Relaxed structures from a DFT study of Co(tmeda)Cl2 adsorbed on Co(0001)

They can include metastable forms and reference structures, such as a clean host or a free molecule. Learned potentials proposed many of the starting structures, and made any amorphous part.

A slab (C6Cl2Co101H16N2, net moment 167.1 μB), relaxed in rev-vdW-DF2 with the first 50 atoms held:
127
Lattice="12.3913 0 0 -6.1956 10.7311 0 0 0 25" pbc="T T F"
Co 0 1.431 6
Co 2.478 1.431 6
Co 4.956 1.431 6
Co 7.435 1.431 6
Co 9.913 1.431 6
Co -1.239 3.577 6
Co 1.239 3.577 6
Co 3.717 3.577 6
Co 6.196 3.577 6
Co 8.674 3.577 6
Co -2.478 5.723 6
Co 0 5.723 6
Co 2.478 5.723 6
Co 4.957 5.723 6
Co 7.435 5.723 6
Co -3.717 7.87 6
Co -1.239 7.87 6
Co 1.239 7.87 6
Co 3.717 7.87 6
Co 6.196 7.87 6
Co -4.957 10.016 6
Co -2.478 10.016 6
Co 0 10.016 6
Co 2.478 10.016 6
Co 4.957 10.016 6
Co 1.239 0.715 8.001
Co 3.717 0.715 8.001
Co 6.196 0.715 8.001
Co 8.674 0.715 8.001
Co 11.152 0.715 8.001
Co 0 2.862 8.001
Co 2.478 2.862 8.001
Co 4.957 2.862 8.001
Co 7.435 2.862 8.001
Co 9.913 2.862 8.001
Co -1.239 5.008 8.001
Co 1.239 5.008 8.001
Co 3.717 5.008 8.001
Co 6.196 5.008 8.001
Co 8.674 5.008 8.001
Co -2.478 7.154 8.001
Co 0 7.154 8.001
Co 2.478 7.154 8.001
Co 4.957 7.154 8.001
Co 7.435 7.154 8.001
Co -3.717 9.3 8.001
Co -1.239 9.3 8.001
Co 1.239 9.3 8.001
Co 3.717 9.3 8.001
Co 6.196 9.3 8.001
Co 2.484 1.428 10.037
Co 1.228 3.577 10.04
Co 3.718 3.578 10.045
Co 6.178 3.571 10.028
Co 8.685 3.564 10.034
Co -2.479 5.724 10.035
Co -0.001 5.724 10.041
Co 2.476 5.723 10.038
Co 4.953 5.726 10.041
Co 7.433 5.717 10.031
Co -3.719 7.865 10.034
Co -1.24 7.872 10.037
Co 1.236 7.869 10.039
Co 3.718 7.865 10.039
Co 6.193 7.866 10.04
Co -4.96 10.009 10.034
Co -2.481 10.022 10.042
Co 2.478 10.007 10.017
Co 4.954 10.024 10.04
Co -0.004 1.434 10.053
Co 4.954 1.436 10.069
Co 7.426 1.431 10.082
Co 9.917 1.441 10.059
Co -1.243 3.571 10.07
Co 0.001 10.032 10.057
Co 1.254 0.688 11.952
Co 3.682 0.683 12.008
Co 8.693 0.655 11.993
Co 11.168 0.679 12.02
Co 0.018 2.881 12.018
Co 2.46 2.88 11.955
Co 4.951 2.902 12.03
Co 7.44 2.938 11.996
Co -1.245 5.037 11.971
Co 1.239 5.028 11.979
Co 3.713 5.024 11.978
Co 6.19 5.028 11.967
Co 8.675 5.028 11.963
Co 7.434 7.148 11.982
Co -2.482 7.156 11.98
Co 0.002 7.158 11.983
Co 2.476 7.158 11.984
Co 4.954 7.153 11.991
Co -3.723 9.277 11.972
Co -1.241 9.27 11.966
Co 1.244 9.292 11.975
Co 3.721 9.281 11.966
Co 6.199 9.28 11.977
Co 6.21 0.701 12.112
Co 9.881 2.849 12.081
Co 7.721 1.587 13.816
Cl 4.718 1.431 13.926
Cl -1.07 2.104 13.902
H 8.365 4.868 14.446
H 1.004 9.123 14.542
H 3.266 9.753 14.664
H 6.118 4.201 14.808
H 9.73 3.876 15.032
C 8.725 4.239 15.274
H -0.275 10.1 15.311
C 0.757 9.743 15.417
N 7.883 0.158 15.486
N 7.799 3.101 15.462
H 9.999 0.431 15.595
C 3.066 10.353 15.563
C 6.455 3.669 15.709
H 5.727 2.881 15.93
H 8.761 4.856 16.194
H 0.846 9.121 16.329
H 3.175 9.714 16.461
H 9.341 2.195 16.554
C 8.25 2.316 16.636
H 6.496 4.378 16.559
C 7.572 0.962 16.69
H 6.479 1.081 16.736
H 7.882 0.419 17.605
H 8.052 2.877 17.571

A slab (C6Cl2Co101H16N2, net moment 167.2 μB), relaxed in rev-vdW-DF2 with the first 50 atoms held:
127
Lattice="12.3913 0 0 -6.1956 10.7311 0 0 0 25" pbc="T T F"
Co 0 1.431 6
Co 2.478 1.431 6
Co 4.956 1.431 6
Co 7.435 1.431 6
Co 9.913 1.431 6
Co -1.239 3.577 6
Co 1.239 3.577 6
Co 3.717 3.577 6
Co 6.196 3.577 6
Co 8.674 3.577 6
Co -2.478 5.723 6
Co 0 5.723 6
Co 2.478 5.723 6
Co 4.957 5.723 6
Co 7.435 5.723 6
Co -3.717 7.87 6
Co -1.239 7.87 6
Co 1.239 7.87 6
Co 3.717 7.87 6
Co 6.196 7.87 6
Co -4.957 10.016 6
Co -2.478 10.016 6
Co 0 10.016 6
Co 2.478 10.016 6
Co 4.957 10.016 6
Co 1.239 0.715 8.001
Co 3.717 0.715 8.001
Co 6.196 0.715 8.001
Co 8.674 0.715 8.001
Co 11.152 0.715 8.001
Co 0 2.862 8.001
Co 2.478 2.862 8.001
Co 4.957 2.862 8.001
Co 7.435 2.862 8.001
Co 9.913 2.862 8.001
Co -1.239 5.008 8.001
Co 1.239 5.008 8.001
Co 3.717 5.008 8.001
Co 6.196 5.008 8.001
Co 8.674 5.008 8.001
Co -2.478 7.154 8.001
Co 0 7.154 8.001
Co 2.478 7.154 8.001
Co 4.957 7.154 8.001
Co 7.435 7.154 8.001
Co -3.717 9.3 8.001
Co -1.239 9.3 8.001
Co 1.239 9.3 8.001
Co 3.717 9.3 8.001
Co 6.196 9.3 8.001
Co 0 1.429 10.039
Co 2.477 1.426 10.037
Co 4.954 1.428 10.044
Co 7.434 1.434 10.043
Co 9.911 1.433 10.038
Co -1.239 3.58 10.042
Co 1.24 3.572 10.04
Co 3.717 3.574 10.04
Co 6.192 3.575 10.038
Co 8.673 3.582 10.042
Co 2.478 5.724 10.035
Co 4.953 5.733 10.041
Co 7.439 5.729 10.049
Co -1.228 7.87 10.036
Co 1.234 7.871 10.039
Co 3.718 7.871 10.042
Co 6.182 7.88 10.045
Co -2.489 10.008 10.042
Co 0.001 10.022 10.04
Co 2.476 10.02 10.038
Co 4.958 10.02 10.049
Co -2.476 5.714 10.059
Co -0.004 5.726 10.056
Co -3.715 7.857 10.078
Co -4.962 10.004 10.055
Co 1.247 0.716 11.977
Co 3.709 0.718 11.981
Co 6.195 0.727 11.988
Co 8.669 0.732 11.987
Co 11.146 0.738 11.978
Co 0.008 2.844 11.98
Co 2.483 2.849 11.985
Co 4.951 2.852 11.987
Co 7.437 2.864 11.983
Co 9.9 2.868 11.977
Co -1.225 4.968 12.02
Co 1.271 4.985 11.966
Co 3.716 4.993 11.974
Co 6.187 4.974 11.966
Co 8.649 5.018 12.015
Co 2.477 7.15 11.965
Co 4.912 7.131 12.019
Co 7.402 7.139 12.023
Co -2.451 7.157 12.021
Co 0.034 7.173 12.016
Co -3.694 9.3 12.023
Co -1.237 9.333 11.964
Co 1.235 9.315 11.977
Co 3.682 9.323 11.966
Co 6.185 9.35 12.024
Cl -1.054 6.35 13.913
Cl 5.992 7.974 13.915
Co -3.727 7.171 13.98
H 6.912 4.424 14.569
H -2.006 9.937 14.569
H 9.275 4.128 14.85
H -4.36 10.193 14.901
H 6.07 5.81 15.312
H -1.127 8.549 15.265
C -1.939 9.265 15.437
C 6.874 5.08 15.452
N 8.176 5.768 15.604
N -3.227 8.555 15.605
C 9.204 4.717 15.776
C -4.268 9.587 15.814
H -2.205 5.155 15.979
H -5.241 9.13 16.02
H 6.662 4.463 16.346
H -1.714 9.867 16.339
H 8.922 4.048 16.612
H -2.165 7.146 16.735
H -3.985 10.242 16.66
C 8.126 6.646 16.799
H 7.152 7.159 16.792
C -3.136 7.66 16.785
H 8.17 6.04 17.725
H -3.146 8.254 17.72

A slab (C6Cl2Co101H16N2, net moment 168.1 μB), relaxed in rev-vdW-DF2 with the first 50 atoms held:
127
Lattice="12.3913 0 0 -6.1956 10.7311 0 0 0 25" pbc="T T F"
Co 0 1.431 6
Co 2.478 1.431 6
Co 4.956 1.431 6
Co 7.435 1.431 6
Co 9.913 1.431 6
Co -1.239 3.577 6
Co 1.239 3.577 6
Co 3.717 3.577 6
Co 6.196 3.577 6
Co 8.674 3.577 6
Co -2.478 5.723 6
Co 0 5.723 6
Co 2.478 5.723 6
Co 4.957 5.723 6
Co 7.435 5.723 6
Co -3.717 7.87 6
Co -1.239 7.87 6
Co 1.239 7.87 6
Co 3.717 7.87 6
Co 6.196 7.87 6
Co -4.957 10.016 6
Co -2.478 10.016 6
Co 0 10.016 6
Co 2.478 10.016 6
Co 4.957 10.016 6
Co 1.239 0.715 8.001
Co 3.717 0.715 8.001
Co 6.196 0.715 8.001
Co 8.674 0.715 8.001
Co 11.152 0.715 8.001
Co 0 2.862 8.001
Co 2.478 2.862 8.001
Co 4.957 2.862 8.001
Co 7.435 2.862 8.001
Co 9.913 2.862 8.001
Co -1.239 5.008 8.001
Co 1.239 5.008 8.001
Co 3.717 5.008 8.001
Co 6.196 5.008 8.001
Co 8.674 5.008 8.001
Co -2.478 7.154 8.001
Co 0 7.154 8.001
Co 2.478 7.154 8.001
Co 4.957 7.154 8.001
Co 7.435 7.154 8.001
Co -3.717 9.3 8.001
Co -1.239 9.3 8.001
Co 1.239 9.3 8.001
Co 3.717 9.3 8.001
Co 6.196 9.3 8.001
Co -0.001 1.432 10.047
Co 2.475 1.431 10.047
Co 7.434 1.442 10.05
Co 9.915 1.43 10.042
Co -1.239 3.579 10.039
Co 1.238 3.579 10.045
Co 8.665 3.572 10.048
Co -2.478 5.726 10.036
Co 0 5.726 10.046
Co 2.476 5.724 10.044
Co -3.718 7.871 10.041
Co -1.239 7.87 10.046
Co 1.237 7.869 10.046
Co 3.715 7.87 10.044
Co 6.193 7.873 10.046
Co -4.958 10.017 10.048
Co -2.479 10.016 10.043
Co -0.002 10.015 10.038
Co 2.476 10.015 10.039
Co 4.955 10.016 10.047
Co 4.952 1.439 10.052
Co 3.72 3.574 10.055
Co 6.192 3.58 10.073
Co 4.961 5.722 10.055
Co 7.424 5.723 10.05
Co 1.233 0.716 11.992
Co 3.705 0.704 11.984
Co 6.192 0.685 11.965
Co 8.682 0.709 11.973
Co 11.15 0.717 11.993
Co 4.93 2.841 12.027
Co -0.005 2.863 11.99
Co 2.462 2.859 11.985
Co 7.458 2.85 12.027
Co 9.924 2.857 11.974
Co -1.234 5.008 11.981
Co 1.231 5.008 11.989
Co 3.689 5.024 11.976
Co 6.198 5.043 12.032
Co 8.7 5.025 11.96
Co -2.476 7.162 11.982
Co -0.003 7.155 11.992
Co 2.474 7.161 11.989
Co 4.951 7.169 11.984
Co 7.438 7.171 11.98
Co -3.719 9.301 11.99
Co -1.243 9.296 11.988
Co 1.24 9.296 11.981
Co 3.714 9.303 11.988
Co 6.192 9.305 11.992
Cl 6.216 3.602 14.005
H 7.538 0.881 14.402
H 9.215 4.387 14.428
H 9.357 2.14 14.955
H 8.345 5.831 15.011
C 9.108 5.084 15.274
C 7.46 0.52 15.44
H -2.313 5.592 15.427
H 1.885 10.341 15.54
H 6.41 0.27 15.646
C 9.301 1.987 16.048
Co 6.874 3.366 16.193
H 10.015 1.178 16.297
N 7.907 1.577 16.369
H -1.696 3.575 16.515
N 8.696 4.353 16.491
C 9.671 3.263 16.79
H 7.889 6.092 17.367
C 8.607 5.303 17.621
Cl 5.37 3.736 17.691
C 7.789 1.077 17.757
H -2.798 5.759 17.824
H 8.447 0.201 17.905
H 6.747 0.791 17.941
H 9.663 3.091 17.876
H 8.052 1.859 18.478
H 8.244 4.782 18.516

A slab (C6Cl2Co101H16N2, net moment 167.2 μB), relaxed in rev-vdW-DF2 with the first 50 atoms held:
127
Lattice="12.3913 0 0 -6.1956 10.7311 0 0 0 25" pbc="T T F"
Co 0 1.431 6
Co 2.478 1.431 6
Co 4.956 1.431 6
Co 7.435 1.431 6
Co 9.913 1.431 6
Co -1.239 3.577 6
Co 1.239 3.577 6
Co 3.717 3.577 6
Co 6.196 3.577 6
Co 8.674 3.577 6
Co -2.478 5.723 6
Co 0 5.723 6
Co 2.478 5.723 6
Co 4.957 5.723 6
Co 7.435 5.723 6
Co -3.717 7.87 6
Co -1.239 7.87 6
Co 1.239 7.87 6
Co 3.717 7.87 6
Co 6.196 7.87 6
Co -4.957 10.016 6
Co -2.478 10.016 6
Co 0 10.016 6
Co 2.478 10.016 6
Co 4.957 10.016 6
Co 1.239 0.715 8.001
Co 3.717 0.715 8.001
Co 6.196 0.715 8.001
Co 8.674 0.715 8.001
Co 11.152 0.715 8.001
Co 0 2.862 8.001
Co 2.478 2.862 8.001
Co 4.957 2.862 8.001
Co 7.435 2.862 8.001
Co 9.913 2.862 8.001
Co -1.239 5.008 8.001
Co 1.239 5.008 8.001
Co 3.717 5.008 8.001
Co 6.196 5.008 8.001
Co 8.674 5.008 8.001
Co -2.478 7.154 8.001
Co 0 7.154 8.001
Co 2.478 7.154 8.001
Co 4.957 7.154 8.001
Co 7.435 7.154 8.001
Co -3.717 9.3 8.001
Co -1.239 9.3 8.001
Co 1.239 9.3 8.001
Co 3.717 9.3 8.001
Co 6.196 9.3 8.001
Co -0.001 1.429 10.039
Co 2.477 1.426 10.037
Co 4.954 1.428 10.044
Co 7.434 1.434 10.043
Co 9.911 1.434 10.038
Co -1.239 3.58 10.043
Co 1.239 3.572 10.04
Co 3.717 3.574 10.04
Co 6.192 3.575 10.038
Co 8.673 3.582 10.043
Co 2.478 5.724 10.035
Co 4.953 5.734 10.042
Co 7.439 5.729 10.049
Co -1.229 7.87 10.036
Co 1.234 7.871 10.039
Co 3.718 7.871 10.042
Co 6.181 7.88 10.044
Co -2.489 10.008 10.042
Co 0.001 10.022 10.04
Co 2.476 10.021 10.038
Co 4.958 10.02 10.049
Co -2.476 5.714 10.059
Co -0.004 5.726 10.056
Co -3.715 7.858 10.078
Co -4.962 10.004 10.054
Co 1.247 0.716 11.976
Co 3.709 0.718 11.981
Co 6.195 0.728 11.987
Co 8.669 0.732 11.987
Co 11.145 0.739 11.978
Co 0.008 2.845 11.98
Co 2.482 2.85 11.985
Co 4.951 2.852 11.987
Co 7.437 2.865 11.984
Co 9.899 2.869 11.977
Co -1.225 4.969 12.021
Co 1.271 4.986 11.966
Co 3.716 4.994 11.974
Co 6.186 4.974 11.966
Co 8.648 5.018 12.015
Co 2.476 7.15 11.965
Co 4.912 7.132 12.019
Co 7.401 7.139 12.022
Co -2.452 7.157 12.022
Co 0.033 7.174 12.015
Co -3.694 9.301 12.023
Co -1.237 9.334 11.964
Co 1.235 9.315 11.977
Co 3.682 9.324 11.966
Co 6.184 9.35 12.023
Cl -1.057 6.356 13.912
Cl 5.988 7.981 13.916
Co -3.731 7.188 13.98
H 6.93 4.427 14.575
H -1.989 9.941 14.56
H 9.29 4.156 14.881
H -4.346 10.221 14.868
H 6.066 5.811 15.298
H -1.13 8.551 15.278
C -1.936 9.277 15.436
C 6.877 5.091 15.451
N 8.17 5.794 15.609
N -3.233 8.581 15.599
C 9.207 4.754 15.8
C -4.265 9.625 15.788
H -2.208 5.203 16.005
H -5.244 9.178 15.992
H -1.714 9.885 16.334
H 6.663 4.48 16.35
H 8.925 4.092 16.641
H -3.982 10.287 16.629
C 8.1 6.684 16.794
H -2.189 7.184 16.761
H 7.127 7.197 16.764
C -3.162 7.697 16.789
H 8.129 6.087 17.727
H -3.188 8.3 17.718
